Relaxed structures from a DFT study of Co on Nb's site in Nb (Im-3m)

They can include metastable forms and reference structures, such as a clean host or a free molecule. Learned potentials proposed many of the starting structures, and made any amorphous part.

A periodic cell (CoNb127, net moment 0.3 μB), relaxed in r2SCAN:
128
Lattice="0 13.212 0 13.212 0 0 0 0 -13.212" pbc="T T T"
Nb 3.299 0 -13.208
Nb 6.606 0 -13.203
Nb 9.913 0 -13.208
Nb 0 3.299 -13.208
Nb 3.299 3.299 -13.208
Nb 6.606 3.297 -13.206
Nb 9.913 3.299 -13.208
Nb 0 6.606 -13.203
Nb 3.297 6.606 -13.206
Nb 9.915 6.606 -13.206
Nb 0 9.913 -13.208
Nb 3.299 9.913 -13.208
Nb 6.606 9.915 -13.206
Nb 9.913 9.913 -13.208
Nb 4.931 1.651 -11.56
Nb 8.281 1.651 -11.56
Nb 1.651 4.931 -11.56
Nb 11.561 4.931 -11.56
Nb 4.955 4.955 -11.562
Nb 8.257 4.955 -11.562
Nb 1.651 8.281 -11.56
Nb 4.955 8.257 -11.562
Nb 8.257 8.257 -11.562
Nb 11.561 8.281 -11.56
Nb 4.931 11.561 -11.56
Nb 8.281 11.561 -11.56
Nb 1.609 1.609 -11.518
Nb 11.603 1.609 -11.518
Nb 1.609 11.603 -11.518
Nb 11.603 11.603 -11.518
Co 0 0 -9.909
Nb 3.304 0 -9.909
Nb 6.606 0 -9.909
Nb 9.908 0 -9.909
Nb 0 3.304 -9.909
Nb 3.299 3.299 -9.909
Nb 6.606 3.294 -9.909
Nb 9.913 3.299 -9.909
Nb 0 6.606 -9.909
Nb 3.294 6.606 -9.909
Nb 6.606 6.606 -9.909
Nb 9.918 6.606 -9.909
Nb 0 9.908 -9.909
Nb 3.299 9.913 -9.909
Nb 6.606 9.918 -9.909
Nb 9.913 9.913 -9.909
Nb 1.609 1.609 -8.3
Nb 11.603 1.609 -8.3
Nb 4.931 1.651 -8.258
Nb 8.281 1.651 -8.258
Nb 1.651 4.931 -8.258
Nb 11.561 4.931 -8.258
Nb 4.955 4.955 -8.256
Nb 8.257 4.955 -8.256
Nb 1.651 8.281 -8.258
Nb 4.955 8.257 -8.256
Nb 8.257 8.257 -8.256
Nb 11.561 8.281 -8.258
Nb 1.609 11.603 -8.3
Nb 4.931 11.561 -8.258
Nb 8.281 11.561 -8.258
Nb 11.603 11.603 -8.3
Nb 0 0 -6.605
Nb 3.299 0 -6.61
Nb 6.606 0 -6.615
Nb 9.913 0 -6.61
Nb 0 3.299 -6.61
Nb 3.299 3.299 -6.61
Nb 6.606 3.297 -6.612
Nb 9.913 3.299 -6.61
Nb 0 6.606 -6.615
Nb 3.297 6.606 -6.612
Nb 6.606 6.606 -6.606
Nb 9.915 6.606 -6.612
Nb 0 9.913 -6.61
Nb 3.299 9.913 -6.61
Nb 6.606 9.915 -6.612
Nb 9.913 9.913 -6.61
Nb 1.651 1.651 -4.978
Nb 4.955 1.653 -4.954
Nb 8.257 1.653 -4.954
Nb 11.561 1.651 -4.978
Nb 1.653 4.955 -4.954
Nb 4.956 4.956 -4.953
Nb 8.256 4.956 -4.953
Nb 11.559 4.955 -4.954
Nb 1.653 8.257 -4.954
Nb 4.956 8.256 -4.953
Nb 8.256 8.256 -4.953
Nb 11.559 8.257 -4.954
Nb 1.651 11.561 -4.978
Nb 4.955 11.559 -4.954
Nb 8.257 11.559 -4.954
Nb 11.561 11.561 -4.978
Nb 0 0 -3.303
Nb 3.294 0 -3.303
Nb 6.606 0 -3.303
Nb 9.918 0 -3.303
Nb 0 3.294 -3.303
Nb 3.297 3.297 -3.303
Nb 6.606 3.303 -3.303
Nb 9.915 3.297 -3.303
Nb 0 6.606 -3.303
Nb 3.303 6.606 -3.303
Nb 6.606 6.606 -3.303
Nb 9.909 6.606 -3.303
Nb 0 9.918 -3.303
Nb 3.297 9.915 -3.303
Nb 6.606 9.909 -3.303
Nb 9.915 9.915 -3.303
Nb 4.955 1.653 -1.652
Nb 8.257 1.653 -1.652
Nb 1.653 4.955 -1.652
Nb 4.956 4.956 -1.653
Nb 8.256 4.956 -1.653
Nb 11.559 4.955 -1.652
Nb 1.653 8.257 -1.652
Nb 4.956 8.256 -1.653
Nb 8.256 8.256 -1.653
Nb 11.559 8.257 -1.652
Nb 4.955 11.559 -1.652
Nb 8.257 11.559 -1.652
Nb 1.651 1.651 -1.628
Nb 11.561 1.651 -1.628
Nb 1.651 11.561 -1.628
Nb 11.561 11.561 -1.628
Nb 0 0 -0.001
Nb 6.606 6.606 0
